Relaxed structures: amorphous As27Ge18Sb10Te36.9Se8.1

A learned potential made each cell by melting and quenching, and set its density. DFT then relaxed only the atoms.

A cell of the glass (As22Ge15Sb8Se7Te30), relaxed in r2SCAN-D3:
82
Lattice="13.7371 0 0 0 13.7371 0 0 0 13.7371" pbc="T T T"
Ge 12.78 8.102 0.029
As 5.105 10.488 0.006
As 7.529 6.314 0.332
Te 6.509 12.69 0.264
Ge 5.844 4.537 0.451
Sb 9.357 10.118 0.653
Te 6.973 2.234 1.114
Ge 2.856 13.376 1.055
Te 1.071 9.314 1.236
Te 11.325 12.04 1.171
Te 10.646 7.708 1.457
As 3.376 11.096 1.622
Ge 9.504 1.688 1.795
Se 4.591 5.53 2.305
Te 0.598 5.589 2.287
As 0.097 2.986 2.429
Te 0.614 13.347 2.406
Te 3.965 1.975 2.525
Te 9.935 4.038 3.08
Te 8.255 10.793 3.156
As 6.325 5.016 3.852
Te 12.584 10.514 3.872
Ge 1.866 2.209 4.03
As 12.111 3.201 4.189
Sb 6.297 8.4 4.326
Sb 13.12 6.843 4.507
Te 7.352 0.823 4.591
Ge 5.54 2.718 4.558
Te 4.038 12.847 4.709
As 8.727 7.192 4.767
As 1.545 13.583 4.979
Sb 10.175 11.13 5.198
Te 11.818 0.821 5.333
As 2.349 4.167 5.446
As 1.813 7.591 5.441
Te 1.022 10.142 5.662
As 5.434 6.258 5.798
As 12.447 4.764 6.105
Se 6.398 10.191 6.166
Ge 3.958 10.626 6.411
Te 10.056 8.563 6.543
As 7.739 5.772 6.602
Te 4.283 3.037 6.833
As 10.315 2.282 6.889
Ge 8.244 1.012 6.993
As 0.613 3.443 7
Sb 4.721 12.863 7.696
Ge 1.711 7.214 7.883
Se 8.468 12.595 7.976
Te 2.197 0.282 8.225
Te 12.13 12.039 8.218
Se 7.071 2.285 8.622
Te 8.077 7.451 8.584
Se 13.531 8.346 8.717
Te 3.884 8.344 8.824
Te 1.574 4.84 8.981
As 10.929 1.952 9.23
As 9.028 3.585 9.365
Ge 10.216 13.326 9.463
Sb 0.79 12.142 9.745
Te 6.409 5.504 10.165
Te 5.924 11.35 10.183
Ge 0.474 8.406 10.969
Te 12.361 4.939 11.12
Ge 2.886 9.084 11.119
Te 4.467 1.386 11.289
Te 0.008 0.526 11.454
Ge 7.195 13.449 11.474
Se 9.638 12.599 11.601
As 8.225 3.472 11.693
Te 12.226 9.897 11.818
As 3.849 11.32 11.793
Sb 4.016 4.125 12.125
Sb 6.369 7.642 12.05
As 9.179 5.657 12.326
As 0.307 6.403 12.436
Ge 2.323 0.971 12.688
Te 10.455 2.177 12.919
Te 3.7 7.34 12.935
Se 1.859 3.225 13.406
As 11.155 4.646 13.456
Ge 13.713 11.518 13.637

A cell of the glass (As22Ge14Sb8Se6Te30), relaxed in r2SCAN-D3:
80
Lattice="13.6323 0 0 0 13.6323 0 0 0 13.6323" pbc="T T T"
Se 5.866 7.141 0.125
As 12.023 11.589 0.196
Sb 4.86 1.905 0.364
Te 1.576 10.5 0.592
Ge 5.882 10.981 0.632
Te 12.241 7.179 0.88
Sb 8.385 7.257 0.936
Te 8.175 4.464 1.297
Sb 12.707 0.259 1.417
Te 8.443 10.809 1.432
As 2.793 0.523 1.465
Te 4.144 4.098 2.13
As 3.287 11.724 2.164
Te 6.973 1.322 2.689
Te 0.167 3.347 3.015
Ge 2.414 2.296 3.193
Ge 12.319 8.23 3.271
Te 9.838 4.542 3.46
Te 3.315 8.696 3.495
Te 12.939 10.771 3.793
Te 6.509 6.962 3.978
As 5.703 3.16 4.14
Ge 1.901 10.872 4.1
Se 0.112 6.703 4.218
Te 10.282 13.071 4.353
Te 10.065 8.518 4.65
As 4.542 13.194 4.662
Ge 8.058 0.66 5.035
As 3.8 1.85 5.21
As 8.758 6.276 5.182
Te 12.316 1.014 5.338
Te 7.032 10.74 5.334
Sb 4.577 7.845 5.899
Te 3.449 5.251 6.085
Se 8.542 2.704 6.173
Te 2.544 12.172 6.269
As 6.309 13.015 6.337
Sb 12.555 7.422 6.731
Te 12.203 4.555 6.859
Te 11.649 10.81 7.42
Ge 12.926 0.328 7.826
Te 7.473 9.566 7.907
Se 1.212 1.844 8.12
As 5.455 3.027 8.102
As 6.583 5.247 8.228
Te 1.362 8.006 8.25
As 7.609 1.829 8.291
As 0.261 11.757 8.272
Ge 2.316 5.639 8.427
Ge 0.416 4.034 8.533
Te 10.51 7.134 8.911
As 7.797 11.824 9.172
Te 4.078 13.599 9.185
Te 10.893 1.029 9.329
Sb 8.673 4.023 9.465
Ge 11.041 9.553 9.585
As 5.435 1.976 10.357
Ge 5.589 11.855 10.386
As 5.993 6.071 10.484
Ge 3.575 5.401 10.642
Te 4.263 9.604 10.673
Te 12.875 4.299 10.941
As 9.15 10.675 10.919
As 7.908 8.561 10.956
Ge 12.689 1.55 11.205
As 12.857 9.322 11.181
As 12.787 11.828 11.483
Te 3.147 2.917 11.64
Se 7.033 4.159 11.573
Sb 1.754 12.21 12.003
As 9.521 7.073 12.108
Te 2.319 6.818 12.437
Ge 6.103 9.18 12.552
Se 5.994 12.846 12.583
Te 8.661 0.727 12.867
As 11.073 8.87 12.91
Ge 9.673 11.94 13.108
Sb 0.995 4.466 13.225
As 1.088 0.849 13.345
Te 11.11 2.038 13.441

A cell of the glass (As22Ge15Sb8Se7Te30), relaxed in r2SCAN-D3:
82
Lattice="13.7371 0 0 0 13.7371 0 0 0 13.7371" pbc="T T T"
Ge 5.557 11.497 0.575
Se 8.795 1.562 0.666
Sb 7.271 5.764 0.899
Te 10.72 6.466 1.328
As 12.721 1.68 1.382
Ge 13.068 7.536 1.597
As 12.837 12.924 1.702
As 1.383 2.123 1.986
Te 6.808 9.614 2.01
Te 5.554 13.672 2.017
Sb 1.793 13.194 2.184
Te 5.931 3.864 2.422
Te 9.732 12.486 2.43
Te 0.322 5.501 2.819
Sb 8.714 2.983 2.873
Sb 9.915 9.718 3.043
Te 12.991 9.673 3.159
Se 3.021 9.904 3.252
As 7.373 12.806 3.684
Te 11.768 2.124 3.769
Sb 2.86 6.47 3.8
Ge 5.206 9.331 4.045
As 7.315 1.392 4.548
As 5.735 7.066 4.747
Se 1.423 13.286 4.751
Te 9.686 6.014 4.871
Ge 12.552 13.246 5.019
Te 3.384 4.07 5.13
Ge 12.947 8.069 5.611
Se 9.305 10.087 5.568
Sb 0.913 2.81 5.672
Ge 2.5 10.526 5.652
Se 5.28 11.06 5.759
Te 1.923 7.751 6.168
As 10.864 4.042 6.294
Te 8.8 0.728 6.584
Ge 9.172 7.924 6.604
Te 13.055 10.612 6.673
Te 13.202 4.993 6.951
Te 4.617 1.212 7.143
Te 6.463 7.431 7.191
Te 12.452 0.647 7.567
As 5.695 3.513 7.808
Ge 5.849 9.968 7.846
As 2.253 2.101 7.935
Sb 1.284 13.393 8.178
Ge 7.929 2.466 8.334
Te 10.973 7.813 8.518
Te 9.672 4.434 8.637
As 11.543 10.4 8.822
Te 7.979 10.64 9.006
Te 3.578 10.452 9.16
Ge 5.769 13.235 9.427
Te 2.962 7.083 9.972
Se 13.5 10.191 10.202
Te 4.918 3.453 10.395
As 2.461 4.56 10.431
Te 7.661 1.087 10.496
Sb 13.045 3.179 10.466
Ge 4.027 0.816 10.776
As 1.811 13.492 10.791
As 5.289 7.431 11.197
As 10.693 2.072 11.251
Te 8.574 6.426 11.332
As 12.985 6.848 11.543
Ge 4.729 9.867 11.483
Te 11.008 13.27 11.888
As 0.433 1.354 11.987
Te 6.811 11.441 11.953
Ge 12.76 10.173 12.544
As 7.987 4.187 12.583
Ge 10.714 7.224 12.563
As 13.278 4.686 12.685
Te 10.219 9.775 12.668
As 2.037 4.847 12.872
Se 4.247 1.452 13.107
As 13.292 12.52 13.068
As 0.409 8.207 13.222
Ge 2.097 2.448 13.393
As 10.173 3.282 13.413
Te 3.234 10.586 13.484
Te 4.754 6.546 13.579

A cell of the glass (As22Ge15Sb8Se6Te30), relaxed in r2SCAN-D3:
81
Lattice="13.6795 0 0 0 13.6795 0 0 0 13.6795" pbc="T T T"
Ge 10.976 12.909 0.179
As 8.931 0.552 0.561
Te 12.591 7.069 0.63
As 10.068 2.728 0.679
Se 4.118 4.153 0.651
As 13.57 1.708 0.778
Te 10.275 10.443 0.773
Te 1.203 10.512 0.985
Te 6.204 7.825 1.217
Sb 6.099 2.565 1.393
As 8.2 4.226 1.427
Ge 12.56 9.483 1.539
As 12.802 13.273 1.806
As 2.535 8.424 1.859
As 0.885 6.514 2.173
Te 4.268 12.832 2.523
Sb 1.334 2.848 2.799
Te 6.759 11.586 2.904
Ge 10.472 2.466 3.097
As 5.166 5.411 3.722
Te 12.557 3.89 3.806
Te 10.196 6.449 3.78
Te 11.087 13.677 3.762
Se 12.452 9.462 3.932
As 5.999 3.069 4.027
As 8.482 3.9 3.953
As 8.073 7.991 4.159
Ge 0.396 7.739 4.271
As 2.664 8.619 4.506
As 2.067 11.049 4.64
Te 7.622 13.586 4.596
Te 1.474 0.815 4.825
Te 2.875 5.107 4.919
Sb 4.733 0.481 5.006
As 9.186 9.813 5.449
Te 6.484 6.61 5.772
Se 13.554 6.424 6.217
Ge 11.168 6.493 6.237
Te 4.12 11.497 6.219
Te 0.278 11.24 6.697
Sb 1.381 2.934 6.88
As 7.355 10.253 7.027
Te 10.827 8.838 7.223
Ge 5.091 4.168 7.283
As 10.696 4.452 7.519
As 3.716 1.988 7.716
Te 7.379 2.781 7.708
Ge 2.313 13.134 7.709
Te 10.227 0.161 7.805
Te 3.051 8.085 7.894
Ge 8.419 12.033 8.372
As 8.47 5.041 8.467
Ge 1.525 10.026 8.63
As 8.055 8.708 8.869
Te 6.073 13.142 8.945
Te 0.127 1.265 8.968
As 0.717 5.034 9.552
Ge 11.889 5.017 9.593
Te 4.288 4.931 9.841
Se 2.633 11.779 9.994
As 4.006 2.344 10.128
Ge 1.743 7.247 10.107
Se 0.029 9.003 10.141
Ge 10.277 1.007 10.338
Sb 5.719 8.528 10.269
Te 9.351 10.558 10.324
Ge 5.014 11.14 10.315
Te 11.038 7.3 10.656
Ge 8.902 4.271 10.824
Ge 1.677 2.01 10.991
As 11.088 3.233 11.151
Te 11.816 12.84 11.372
Sb 8.005 0.509 11.716
Se 7.106 2.954 11.699
Te 0.894 4.252 12.013
Te 9.082 6.356 12.419
Te 2.829 7.706 12.526
Sb 7.136 9.426 12.731
Sb 5.177 6.061 12.9
Te 5.321 11.634 12.855
Te 1.802 0.486 13.123

A cell of the glass (As22Ge14Sb8Se7Te30), relaxed in r2SCAN-D3:
81
Lattice="13.6903 0 0 0 13.6903 0 0 0 13.6903" pbc="T T T"
Te 11.894 9.941 0.066
Ge 10.927 3.92 0.236
Se 5.543 4.391 0.539
Te 8.615 9.694 0.669
Te 6.663 13.637 0.672
Te 2.797 1.159 0.962
As 8.818 2.794 0.993
As 9.383 0.348 1.251
Te 12.606 0.642 1.317
Te 0.577 7.485 1.785
Te 12.754 4.059 2.058
Sb 5.16 1.437 2.467
As 2.975 8.394 2.484
Te 0.873 11.814 2.808
Te 10.35 7.172 2.95
Sb 2.58 5.723 3.119
Te 8.725 3.526 3.49
Te 6.383 7.219 3.53
As 4.502 11.209 3.597
Sb 11.256 9.573 4.099
As 7.818 10.545 4.172
Sb 11.352 2.931 4.328
As 2.368 10.095 4.252
As 4.07 13.514 4.414
Se 0.923 1.873 4.588
Se 0.612 5.818 4.736
Te 8.33 13.06 4.714
As 8.658 7.038 4.942
Ge 0.479 13.262 4.922
As 5.747 10.115 5.44
Se 11.783 12.845 5.415
Te 3.963 4.186 5.465
Ge 5.257 6.447 5.756
As 9.206 9.348 5.821
Ge 6.043 13.518 5.893
Te 13.069 8.843 6.164
Te 11.097 5.028 6.252
Te 3.508 8.02 6.849
Ge 10.68 1.097 6.854
Ge 1.083 2.715 6.854
Ge 1.804 5.266 6.884
Te 1.582 12.253 7.024
As 5.451 11.659 7.33
Te 6.965 1.726 7.498
Sb 12.592 11.294 7.478
Te 7.034 6.122 7.65
As 7.804 11.551 7.985
Se 12.834 1.795 8.065
Te 2.841 1.433 8.394
Ge 12.057 4.199 8.638
As 10.629 7.213 8.914
As 4.514 3.433 8.972
Se 10.305 13.599 9.012
Sb 5.13 7.444 9.265
As 7.917 13.676 9.287
Te 13.139 7.198 9.553
Te 2.531 10.061 9.606
As 7.477 9.827 9.723
As 9.964 3.481 9.993
Te 3.29 5.477 10.239
As 13.685 9.911 10.272
Se 9.758 9.931 10.578
Ge 9.819 5.83 10.763
Te 5.243 2.02 11.117
Te 0.047 13.021 11.152
Sb 2.809 12.344 11.378
Te 0.355 3.621 11.479
Te 7.337 6.301 11.452
As 6.403 11.26 11.482
Te 11.526 2.372 11.777
Ge 13.159 6.033 11.988
Ge 8.759 11.261 12.317
Ge 7.168 3.722 12.434
Ge 0.556 9.474 12.644
As 9.851 13.465 12.551
Sb 3.542 3.372 12.991
As 10.914 6.219 12.954
As 1.375 7.189 12.994
Ge 12.091 12.573 13.236
Te 5.803 9.662 13.491
Te 2.798 10.602 13.59

A cell of the glass (As22Ge15Sb8Se7Te30), relaxed in r2SCAN-D3:
82
Lattice="13.7371 0 0 0 13.7371 0 0 0 13.7371" pbc="T T T"
Sb 4.333 1.915 0.097
Te 7.024 2.718 0.184
As 10.777 6.26 0.18
As 8.259 12.798 0.299
Te 4.461 12.017 0.477
Ge 12.881 5.163 0.666
As 7.995 7.145 1.091
Te 3.986 8.534 1.469
Te 11.156 9.662 1.546
Sb 6.794 10.945 1.603
Te 5.574 6.284 1.697
Se 0.429 6.818 1.83
Te 9.631 0.407 2.1
Te 12.482 3.033 2.099
Te 13.114 12.364 2.595
As 1.251 2.772 2.818
As 9.086 8.625 2.843
Te 1.631 0.124 2.897
Se 6 13.585 3.829
Te 4.665 3.296 3.865
Ge 13.133 6.761 3.954
Te 9.511 4.589 4.132
Ge 10.595 6.973 4.099
Ge 8.353 13.636 4.279
As 3.028 6.465 4.716
Se 11.438 1.237 4.875
As 9.31 11.48 4.914
Te 3.207 10.535 5.036
Te 13.554 9.108 5.054
As 0.81 2.927 5.244
Te 6.809 6.742 5.249
As 5.858 10.442 5.234
Sb 11.877 12.508 5.259
Ge 0.884 5.403 5.494
As 4.74 5.049 5.809
As 3.157 2.692 6.009
Sb 8.932 1.763 6.144
Ge 5.512 0.101 6.188
Se 3.141 0.307 6.333
Ge 3.411 8.289 6.31
As 10.129 7.804 6.422
Sb 9.07 5.334 6.857
As 5.822 8.545 6.857
Se 6.346 2.037 7.147
Ge 12.497 7.922 7.144
Te 11.844 3.963 7.273
As 8.607 11.421 7.277
As 6.116 11.732 7.292
As 13.714 5.854 7.79
Te 9.396 13.705 8.234
Te 12.958 0.256 8.665
Te 2.521 7.497 8.669
Te 2.481 11.516 8.742
Te 12.497 9.645 9.107
Te 1.966 3.47 9.164
Sb 9.345 8.364 9.72
Sb 12.9 2.886 9.793
Ge 1.311 9.493 9.829
Te 7.148 3.653 9.905
Te 6.889 7.114 9.895
Ge 1.14 13.184 10.162
As 10.948 6.33 10.259
Ge 2.294 1.492 10.753
Te 7.182 11.243 10.8
Se 4.508 1.011 11.405
Sb 7.846 1.439 11.518
Te 4.07 6.221 11.656
Ge 4.598 11.136 11.669
Te 11.601 12.407 11.676
As 7.302 5.296 11.911
Ge 9.79 5.019 12.023
Te 0.247 5.56 12.062
As 12.082 7.462 12.134
As 8.803 9.666 12.114
Te 10.45 2.454 12.165
Se 1.415 9.343 12.179
Ge 3.889 8.754 12.542
As 0.338 12.71 12.519
Te 0.609 1.663 12.768
As 6.919 8.922 13.5
Ge 10.107 11.26 13.519
Te 3.015 4.491 13.55
